Relaxed structures from a DFT study of Al(CH3)Cl2 adsorbed on Al-terminated θ-CuAl2(001)

They can include metastable forms and reference structures, such as a clean host or a free molecule. Learned potentials proposed many of the starting structures, and made any amorphous part.

A slab (Al65CCl2Cu24H3), relaxed in rev-vdW-DF2 with the first 48 atoms held:
95
Lattice="12.0884 0 0 0 12.0884 0 0 0 25" pbc="T T F"
Al 3.979 0.957 6
Al 10.023 0.957 6
Al 0.957 2.065 6
Al 7.001 2.065 6
Al 5.088 3.979 6
Al 11.132 3.979 6
Al 2.065 5.088 6
Al 8.11 5.088 6
Al 3.979 7.001 6
Al 10.023 7.001 6
Al 0.957 8.11 6
Al 7.001 8.11 6
Al 5.088 10.023 6
Al 11.132 10.023 6
Al 2.065 11.132 6
Al 8.11 11.132 6
Cu 0 0 7.218
Cu 6.044 0 7.218
Cu 3.022 3.022 7.218
Cu 9.066 3.022 7.218
Cu 0 6.044 7.218
Cu 6.044 6.044 7.218
Cu 3.022 9.066 7.218
Cu 9.066 9.066 7.218
Al 2.065 0.957 8.435
Al 8.11 0.957 8.435
Al 5.088 2.065 8.435
Al 11.132 2.065 8.435
Al 0.957 3.979 8.435
Al 7.001 3.979 8.435
Al 3.979 5.088 8.435
Al 10.023 5.088 8.435
Al 2.065 7.001 8.435
Al 8.11 7.001 8.435
Al 5.088 8.11 8.435
Al 11.132 8.11 8.435
Al 0.957 10.023 8.435
Al 7.001 10.023 8.435
Al 3.979 11.132 8.435
Al 10.023 11.132 8.435
Cu 0 0 9.653
Cu 6.044 0 9.653
Cu 3.022 3.022 9.653
Cu 9.066 3.022 9.653
Cu 0 6.044 9.653
Cu 6.044 6.044 9.653
Cu 3.022 9.066 9.653
Cu 9.066 9.066 9.653
Al 3.985 0.939 10.823
Al 10.011 0.937 10.793
Al 0.943 2.082 10.815
Al 6.997 2.077 10.818
Al 5.1 3.973 10.823
Al 11.125 3.989 10.838
Al 2.057 5.103 10.816
Al 8.115 5.127 10.786
Al 3.958 7 10.821
Al 0.941 8.11 10.79
Al 7.017 8.103 10.849
Al 5.119 9.999 10.779
Al 11.147 9.992 10.787
Al 2.086 11.129 10.83
Al 8.113 11.12 10.843
Al 10 7.026 10.86
Cu 3.028 3.018 12.129
Cu 9.07 3.037 12.119
Cu 6 6.057 12.108
Cu 3.021 9.059 12.125
Cu 9.061 9.068 12.128
Cu 0.038 12.075 12.116
Cu 6.09 12.072 12.149
Cu 12.025 6.066 12.161
Al 9.825 5.221 13.03
Al 5.181 8.243 13.047
Al 0.836 9.875 13.033
Al 2.159 0.883 13.08
Al 8.205 0.932 13.077
Al 5.162 2.121 13.088
Al 11.161 2.071 13.097
Al 0.917 3.946 13.102
Al 6.998 4.014 13.116
Al 3.889 5.149 13.088
Al 2.021 7.003 13.128
Al 4.024 11.11 13.125
Al 10.053 11.149 13.08
Al 7.87 7.117 13.344
Al 7.1 10.083 13.339
Al 11.01 8.075 13.357
Al 8.172 7.961 15.744
Cl 10.517 8.047 15.714
Cl 7.636 10.242 15.684
C 7.669 7.327 17.527
H 6.574 7.32 17.645
H 8.033 6.302 17.694
H 8.09 7.97 18.315

A slab (Al65CCl2Cu24H3), relaxed in rev-vdW-DF2 with the first 48 atoms held:
95
Lattice="12.0884 0 0 0 12.0884 0 0 0 25" pbc="T T F"
Al 3.979 0.957 6
Al 10.023 0.957 6
Al 0.957 2.065 6
Al 7.001 2.065 6
Al 5.088 3.979 6
Al 11.132 3.979 6
Al 2.065 5.088 6
Al 8.11 5.088 6
Al 3.979 7.001 6
Al 10.023 7.001 6
Al 0.957 8.11 6
Al 7.001 8.11 6
Al 5.088 10.023 6
Al 11.132 10.023 6
Al 2.065 11.132 6
Al 8.11 11.132 6
Cu 0 0 7.218
Cu 6.044 0 7.218
Cu 3.022 3.022 7.218
Cu 9.066 3.022 7.218
Cu 0 6.044 7.218
Cu 6.044 6.044 7.218
Cu 3.022 9.066 7.218
Cu 9.066 9.066 7.218
Al 2.065 0.957 8.435
Al 8.11 0.957 8.435
Al 5.088 2.065 8.435
Al 11.132 2.065 8.435
Al 0.957 3.979 8.435
Al 7.001 3.979 8.435
Al 3.979 5.088 8.435
Al 10.023 5.088 8.435
Al 2.065 7.001 8.435
Al 8.11 7.001 8.435
Al 5.088 8.11 8.435
Al 11.132 8.11 8.435
Al 0.957 10.023 8.435
Al 7.001 10.023 8.435
Al 3.979 11.132 8.435
Al 10.023 11.132 8.435
Cu 0 0 9.653
Cu 6.044 0 9.653
Cu 3.022 3.022 9.653
Cu 9.066 3.022 9.653
Cu 0 6.044 9.653
Cu 6.044 6.044 9.653
Cu 3.022 9.066 9.653
Cu 9.066 9.066 9.653
Al 3.969 0.94 10.821
Al 10.01 0.94 10.795
Al 0.931 2.082 10.834
Al 7.002 2.082 10.823
Al 5.104 3.965 10.812
Al 2.061 5.08 10.824
Al 8.121 5.087 10.809
Al 3.956 6.975 10.813
Al 10.004 6.97 10.805
Al 0.945 8.1 10.818
Al 6.997 8.108 10.826
Al 5.104 10.005 10.809
Al 11.148 9.992 10.803
Al 2.075 11.132 10.82
Al 8.119 11.137 10.807
Al 11.13 3.977 10.875
Cu 6.041 0.005 12.123
Cu 3.038 2.995 12.11
Cu 6.027 6.042 12.118
Cu 12.058 6.016 12.122
Cu 3.016 9.041 12.121
Cu 9.059 9.042 12.117
Cu 0.002 12.069 12.118
Cu 9.106 3.023 12.167
Al 2.125 0.884 13.088
Al 8.134 0.903 13.086
Al 5.164 2.133 13.091
Al 0.93 3.884 13.055
Al 7.019 3.996 13.136
Al 3.935 5.096 13.103
Al 2.068 6.947 13.111
Al 8.164 6.906 13.064
Al 5.123 8.148 13.091
Al 11.15 8.112 13.103
Al 0.92 9.964 13.102
Al 6.977 10.002 13.105
Al 3.969 11.118 13.112
Al 9.985 11.115 13.073
Al 11.014 1.866 13.254
Al 10.034 5.089 13.288
Al 0.184 3.509 15.528
Cl 11.058 1.559 15.653
Cl 10.507 4.955 15.68
H 2.128 2.859 17.062
C 1.361 3.648 17.083
H 1.878 4.62 17.099
H 0.79 3.546 18.02

A slab (Al65CCl2Cu24H3), relaxed in rev-vdW-DF2 with the first 48 atoms held:
95
Lattice="12.0884 0 0 0 12.0884 0 0 0 25" pbc="T T F"
Al 3.979 0.957 6
Al 10.023 0.957 6
Al 0.957 2.065 6
Al 7.001 2.065 6
Al 5.088 3.979 6
Al 11.132 3.979 6
Al 2.065 5.088 6
Al 8.11 5.088 6
Al 3.979 7.001 6
Al 10.023 7.001 6
Al 0.957 8.11 6
Al 7.001 8.11 6
Al 5.088 10.023 6
Al 11.132 10.023 6
Al 2.065 11.132 6
Al 8.11 11.132 6
Cu 0 0 7.218
Cu 6.044 0 7.218
Cu 3.022 3.022 7.218
Cu 9.066 3.022 7.218
Cu 0 6.044 7.218
Cu 6.044 6.044 7.218
Cu 3.022 9.066 7.218
Cu 9.066 9.066 7.218
Al 2.065 0.957 8.435
Al 8.11 0.957 8.435
Al 5.088 2.065 8.435
Al 11.132 2.065 8.435
Al 0.957 3.979 8.435
Al 7.001 3.979 8.435
Al 3.979 5.088 8.435
Al 10.023 5.088 8.435
Al 2.065 7.001 8.435
Al 8.11 7.001 8.435
Al 5.088 8.11 8.435
Al 11.132 8.11 8.435
Al 0.957 10.023 8.435
Al 7.001 10.023 8.435
Al 3.979 11.132 8.435
Al 10.023 11.132 8.435
Cu 0 0 9.653
Cu 6.044 0 9.653
Cu 3.022 3.022 9.653
Cu 9.066 3.022 9.653
Cu 0 6.044 9.653
Cu 6.044 6.044 9.653
Cu 3.022 9.066 9.653
Cu 9.066 9.066 9.653
Al 3.976 0.942 10.813
Al 9.98 0.913 10.783
Al 0.931 2.061 10.818
Al 7.009 2.058 10.843
Al 5.104 3.966 10.798
Al 11.128 3.953 10.818
Al 2.077 5.099 10.82
Al 8.115 5.104 10.809
Al 3.982 7.004 10.844
Al 10.008 6.998 10.813
Al 0.944 8.126 10.798
Al 7.008 8.144 10.793
Al 5.122 10.03 10.793
Al 11.124 10.031 10.843
Al 2.082 11.137 10.809
Al 8.094 11.116 10.889
Cu 6.074 0.022 12.131
Cu 2.995 3.015 12.123
Cu 9.034 3.011 12.129
Cu 12.082 6.017 12.123
Cu 6.038 6.091 12.128
Cu 3.069 9.06 12.128
Cu 9.088 9.096 12.131
Cu 12.077 12.056 12.129
Al 5.304 8.326 13.029
Al 2.107 0.89 13.085
Al 11.073 2.007 13.122
Al 5.094 2.118 13.088
Al 0.852 3.875 13.074
Al 6.937 3.987 13.085
Al 3.947 5.109 13.1
Al 9.956 5.129 13.085
Al 2.087 6.969 13.101
Al 8.129 7.025 13.112
Al 11.184 8.117 13.088
Al 0.965 9.96 13.085
Al 4.003 11.151 13.113
Al 8.122 0.974 13.266
Al 10.041 11.143 13.266
Al 7.208 10.23 13.442
Cl 7.82 1.284 15.659
Cl 10.351 10.841 15.661
Al 8.037 11.058 15.77
C 7.473 10.497 17.558
H 7.654 9.421 17.706
H 6.396 10.677 17.702
H 8.018 11.045 18.342

A slab (Al65CCl2Cu24H3), relaxed in rev-vdW-DF2 with the first 48 atoms held:
95
Lattice="12.0884 0 0 0 12.0884 0 0 0 25" pbc="T T F"
Al 3.979 0.957 6
Al 10.023 0.957 6
Al 0.957 2.065 6
Al 7.001 2.065 6
Al 5.088 3.979 6
Al 11.132 3.979 6
Al 2.065 5.088 6
Al 8.11 5.088 6
Al 3.979 7.001 6
Al 10.023 7.001 6
Al 0.957 8.11 6
Al 7.001 8.11 6
Al 5.088 10.023 6
Al 11.132 10.023 6
Al 2.065 11.132 6
Al 8.11 11.132 6
Cu 0 0 7.218
Cu 6.044 0 7.218
Cu 3.022 3.022 7.218
Cu 9.066 3.022 7.218
Cu 0 6.044 7.218
Cu 6.044 6.044 7.218
Cu 3.022 9.066 7.218
Cu 9.066 9.066 7.218
Al 2.065 0.957 8.435
Al 8.11 0.957 8.435
Al 5.088 2.065 8.435
Al 11.132 2.065 8.435
Al 0.957 3.979 8.435
Al 7.001 3.979 8.435
Al 3.979 5.088 8.435
Al 10.023 5.088 8.435
Al 2.065 7.001 8.435
Al 8.11 7.001 8.435
Al 5.088 8.11 8.435
Al 11.132 8.11 8.435
Al 0.957 10.023 8.435
Al 7.001 10.023 8.435
Al 3.979 11.132 8.435
Al 10.023 11.132 8.435
Cu 0 0 9.653
Cu 6.044 0 9.653
Cu 3.022 3.022 9.653
Cu 9.066 3.022 9.653
Cu 0 6.044 9.653
Cu 6.044 6.044 9.653
Cu 3.022 9.066 9.653
Cu 9.066 9.066 9.653
Al 9.998 0.93 10.782
Al 3.967 0.952 10.816
Al 0.944 2.082 10.812
Al 6.986 2.085 10.8
Al 5.091 3.968 10.819
Al 11.133 3.974 10.811
Al 2.053 5.091 10.824
Al 8.144 5.12 10.774
Al 3.941 6.977 10.776
Al 0.919 8.131 10.774
Al 5.106 9.986 10.767
Al 11.115 10.002 10.827
Al 2.077 11.146 10.806
Al 10.019 7.033 10.892
Al 7.027 8.084 10.89
Al 8.113 11.106 10.854
Cu 0.025 0.006 12.105
Cu 6.038 0.031 12.112
Cu 3.017 3.03 12.136
Cu 9.066 3.006 12.087
Cu 6.002 6.034 12.106
Cu 12.064 6.036 12.134
Cu 2.991 9.076 12.08
Cu 9.03 9.013 12.384
Al 0.889 9.964 13.028
Al 6.755 9.981 13.042
Al 2.129 0.908 13.089
Al 8.13 0.948 13.079
Al 5.144 2.14 13.09
Al 11.127 2.063 13.097
Al 0.893 3.918 13.096
Al 7.017 3.98 13.093
Al 9.954 5.095 13.066
Al 3.888 5.158 13.081
Al 2.038 7.028 13.095
Al 4.978 8.065 13.1
Al 3.971 11.13 13.091
Al 10.036 11.244 13.081
Al 7.999 6.812 13.261
Al 11.213 8.049 13.282
Al 8.868 9.111 14.912
Cl 7.518 7.315 15.557
Cl 10.8 7.99 15.624
H 7.677 11.099 16.089
C 8.569 10.486 16.291
H 9.431 11.163 16.38
H 8.427 9.976 17.258

A slab (Al65CCl2Cu24H3), relaxed in rev-vdW-DF2 with the first 48 atoms held:
95
Lattice="12.0884 0 0 0 12.0884 0 0 0 25" pbc="T T F"
Al 3.979 0.957 6
Al 10.023 0.957 6
Al 0.957 2.065 6
Al 7.001 2.065 6
Al 5.088 3.979 6
Al 11.132 3.979 6
Al 2.065 5.088 6
Al 8.11 5.088 6
Al 3.979 7.001 6
Al 10.023 7.001 6
Al 0.957 8.11 6
Al 7.001 8.11 6
Al 5.088 10.023 6
Al 11.132 10.023 6
Al 2.065 11.132 6
Al 8.11 11.132 6
Cu 0 0 7.218
Cu 6.044 0 7.218
Cu 3.022 3.022 7.218
Cu 9.066 3.022 7.218
Cu 0 6.044 7.218
Cu 6.044 6.044 7.218
Cu 3.022 9.066 7.218
Cu 9.066 9.066 7.218
Al 2.065 0.957 8.435
Al 8.11 0.957 8.435
Al 5.088 2.065 8.435
Al 11.132 2.065 8.435
Al 0.957 3.979 8.435
Al 7.001 3.979 8.435
Al 3.979 5.088 8.435
Al 10.023 5.088 8.435
Al 2.065 7.001 8.435
Al 8.11 7.001 8.435
Al 5.088 8.11 8.435
Al 11.132 8.11 8.435
Al 0.957 10.023 8.435
Al 7.001 10.023 8.435
Al 3.979 11.132 8.435
Al 10.023 11.132 8.435
Cu 0 0 9.653
Cu 6.044 0 9.653
Cu 3.022 3.022 9.653
Cu 9.066 3.022 9.653
Cu 0 6.044 9.653
Cu 6.044 6.044 9.653
Cu 3.022 9.066 9.653
Cu 9.066 9.066 9.653
Al 3.978 0.941 10.79
Al 10.006 0.943 10.815
Al 0.96 2.086 10.83
Al 6.985 2.057 10.816
Al 5.088 3.958 10.821
Al 11.149 3.985 10.823
Al 2.089 5.119 10.779
Al 8.115 5.1 10.823
Al 3.985 7.017 10.849
Al 10.011 6.997 10.818
Al 0.968 8.113 10.843
Al 6.961 8.115 10.786
Al 11.152 10.011 10.793
Al 2.096 11.147 10.787
Al 8.099 11.125 10.838
Al 5.062 10 10.861
Cu 0.013 0.038 12.116
Cu 3.03 3.021 12.125
Cu 9.071 3.028 12.129
Cu 6.031 6 12.108
Cu 0.016 6.091 12.149
Cu 3.021 9.061 12.128
Cu 9.051 9.07 12.119
Cu 6.022 12.025 12.161
Al 2.213 0.837 13.033
Al 3.845 5.182 13.046
Al 6.867 9.824 13.03
Al 8.142 0.917 13.103
Al 5.086 2.021 13.128
Al 11.206 2.159 13.079
Al 6.94 3.889 13.088
Al 0.979 4.024 13.125
Al 9.967 5.162 13.088
Al 8.074 6.998 13.116
Al 11.156 8.205 13.077
Al 0.939 10.053 13.08
Al 10.017 11.161 13.097
Al 2.005 7.1 13.339
Al 4.971 7.87 13.345
Al 4.013 11.011 13.357
Cl 1.845 7.637 15.684
Al 4.125 8.173 15.745
Cl 4.04 10.519 15.713
C 4.753 7.671 17.53
H 4.723 6.578 17.663
H 5.79 8.002 17.689
H 4.128 8.124 18.315
